Relaxed surfaces of YAsS (Pnma)

Miller indices refer to the conventional cell with roughly a = 17.0 Å, b = 3.8 Å, c = 3.9 Å. A slab's termination, or an adsorbate's site, needn't be the most stable one. Unless it was free, the lattice is the bulk crystal's, which may come from another functional.

A (100) slab (4 As, 4 S and 4 Y atoms), relaxed in r2SCAN:
12
Lattice="3.8162 0 0 0 3.8464 0 0 0 30.1744" pbc="T T F"
S 0.954 0.99 7.571
Y 2.862 2.925 8.378
As 2.862 1.097 10.807
As 0.954 2.756 10.856
Y 0.954 0.919 13.314
S 2.862 2.852 14.015
S 0.954 0.929 16.159
Y 2.862 2.842 16.86
As 2.862 0.832 19.318
As 0.954 3.02 19.367
Y 0.954 1.002 21.797
S 2.862 2.914 22.603
